Relaxed structures: Im-3m Na(111) on Fm-3m CdF2(111)

3 cells of Na(111) on 7 of CdF2(111), with [1-21] along [2-31]; the film is strained by −1.8% and −1.8% in the plane and +1.6% along its normal. The learned potential PET-MAD placed the film on the substrate, for up to three pairs of terminations. DFT then relaxed up to 6 Å on each side of the interface, with the rest of the substrate held and the rest of the film rigid, and the same atoms of each slab alone.

The interface (Cd42F84Na30), relaxed in r2SCAN+rVV10:
156
Lattice="-1.9016 9.8809 0 -7.6063 -6.5872 0 0 0 43.2" pbc="T T F"
F -7.605 -6.583 7.076
F -5.703 -3.29 7.076
F -7.605 0.004 7.076
F -3.802 0.004 7.076
F -5.703 3.297 7.076
F -1.9 3.297 7.076
F -3.802 6.591 7.076
Cd -7.603 -2.193 7.854
Cd -3.8 -2.193 7.854
Cd -5.701 1.1 7.854
Cd -1.898 1.1 7.854
Cd -7.603 4.394 7.854
Cd -3.8 4.394 7.854
Cd -1.898 7.687 7.854
F -7.604 -4.39 8.65
F -5.703 -1.096 8.65
F -1.899 -1.096 8.65
F -7.604 2.197 8.65
F -3.801 2.197 8.65
F -5.703 5.491 8.65
F -1.899 5.491 8.65
F -7.605 -2.195 10.193
F -3.802 -2.195 10.193
F -5.704 1.099 10.193
F -1.901 1.099 10.193
F -7.605 4.393 10.193
F -3.802 4.393 10.193
F -1.901 7.686 10.193
Cd -7.606 -4.391 10.956
Cd -5.704 -1.098 10.956
Cd -1.901 -1.098 10.956
Cd -7.606 2.196 10.956
Cd -3.803 2.196 10.956
Cd -5.704 5.49 10.956
Cd -1.901 5.489 10.956
F -5.705 -3.294 11.739
F -7.607 0 11.739
F -3.804 0 11.739
F 0 0 11.739
F -5.705 3.293 11.739
F -1.902 3.293 11.739
F -3.804 6.587 11.739
F -7.606 -4.391 13.277
F -5.705 -1.098 13.277
F -1.902 -1.098 13.277
F -7.606 2.196 13.277
F -3.803 2.196 13.277
F -5.705 5.489 13.277
F -1.902 5.489 13.277
Cd -5.705 -3.294 14.054
Cd -7.606 0 14.054
Cd -3.803 0 14.054
Cd 0 0 14.054
Cd -5.705 3.294 14.054
Cd -1.902 3.294 14.054
Cd -3.803 6.587 14.054
F -7.606 -2.196 14.83
F -3.803 -2.196 14.83
F -5.705 1.098 14.83
F -1.902 1.098 14.83
F -7.606 4.392 14.83
F -3.803 4.391 14.83
F -1.902 7.685 14.83
F -5.705 -3.294 16.383
F -7.606 0 16.383
F -3.803 0 16.383
F 0 0 16.383
F -5.705 3.294 16.383
F -1.902 3.294 16.383
F -3.803 6.587 16.383
Cd -7.606 -2.196 17.159
Cd -3.803 -2.196 17.159
Cd -5.705 1.098 17.159
Cd -1.902 1.098 17.159
Cd -7.606 4.392 17.159
Cd -3.803 4.391 17.159
Cd -1.902 7.685 17.159
F -7.606 -4.391 17.935
F -5.705 -1.098 17.935
F -1.902 -1.098 17.935
F -7.606 2.196 17.935
F -3.803 2.196 17.935
F -5.705 5.489 17.935
F -1.902 5.489 17.935
F -7.656 -2.163 19.482
F -5.765 1.08 19.47
F -7.558 4.407 19.521
F -3.735 -2.17 19.639
F -1.918 1.065 19.592
F -3.842 4.341 19.558
F -1.924 7.7 19.575
Cd -7.618 -4.372 20.224
Cd -5.74 -1.058 20.185
Cd -7.647 2.189 20.193
Cd -3.82 2.179 20.216
Cd -1.91 5.456 20.207
Cd -5.691 5.492 20.268
Cd -1.873 -1.099 20.378
F -5.818 -3.203 20.974
F -7.481 -6.445 21.166
F -3.992 0.139 21.202
F -5.816 3.057 21.165
F -1.824 3.302 21.226
F -7.644 -0.063 21.252
F -3.649 6.409 21.269
F -5.906 5.415 22.518
F -1.879 -1.105 22.627
Cd -5.447 -2.81 23.149
F -7.143 -4.299 23.279
Cd -8.585 0.61 23.25
Cd -5.226 3.239 23.306
Cd -4.004 -0.497 23.359
Cd -9.074 3.345 23.442
Cd -2.552 3.376 23.402
Cd -3.986 6.459 23.646
F -0.962 4.923 23.942
F -2.577 1.071 24.022
F -5.504 0.994 24.353
F -6.993 3.772 24.53
Na -7.529 -3.599 25.355
Na -1.414 -1.165 25.614
F -0.267 0.703 25.67
Na -3.874 1.776 25.694
Na -5.599 4.867 25.963
Na -6.81 0.78 26.129
F -2.05 3.17 26.133
Na -1.595 5.403 26.08
Na -4.788 -1.797 26.209
F -5.543 -3.934 26.599
F -6.971 -1.433 26.598
F -8.975 1.19 26.645
Na -7.894 3.482 26.564
F -3.243 -0.225 26.671
F -5.704 2.719 26.834
Na -1.667 1.312 27.314
Na -6.615 -2.87 28.307
Na -2.115 7.844 28.702
Na -4.983 2.74 28.869
Na -3.745 -0.683 29.804
Na -2.133 4.644 30.19
Na -7.93 3.913 30.322
Na -7.138 0.427 31.111
Na -1.433 1.525 31.111
Na -5.236 5.917 31.111
Na -6.504 -2.867 32.377
Na -4.602 2.623 32.377
Na -2.701 8.112 32.377
Na -3.969 -0.672 33.664
Na -7.772 3.72 33.664
Na -2.068 4.818 33.664
Na -7.141 0.423 34.664
Na -1.437 1.521 34.664
Na -5.24 5.913 34.664
Na -6.508 -2.878 35.921
Na -4.607 2.611 35.921
Na -2.705 8.101 35.921

The strained slab of Im-3m Na(111) alone (Na30), relaxed in r2SCAN+rVV10:
30
Lattice="-1.9016 9.8809 0 -7.6063 -6.5872 0 0 0 24" pbc="T T F"
Na -6.851 -2.366 6.62
Na -4.968 3.152 6.622
Na -3.013 8.65 6.626
Na -4.313 -0.152 7.934
Na -2.42 5.346 7.945
Na -8.121 4.245 7.999
Na -7.482 0.938 8.881
Na -1.794 2.055 8.882
Na -5.58 6.444 8.882
Na -6.852 -2.352 10.203
Na -4.958 3.148 10.204
Na -3.045 8.639 10.201
Na -4.317 -0.149 11.498
Na -8.121 4.239 11.523
Na -2.414 5.341 11.502
Na -7.486 0.948 12.569
Na -1.781 2.046 12.569
Na -5.584 6.438 12.569
Na -6.852 -2.345 13.836
Na -4.95 3.144 13.836
Na -3.049 8.633 13.836
Na -4.317 -0.15 15.123
Na -8.12 4.241 15.123
Na -2.416 5.339 15.123
Na -7.489 0.944 16.122
Na -1.785 2.042 16.122
Na -5.588 6.434 16.122
Na -6.856 -2.357 17.38
Na -4.955 3.133 17.38
Na -3.053 8.622 17.38
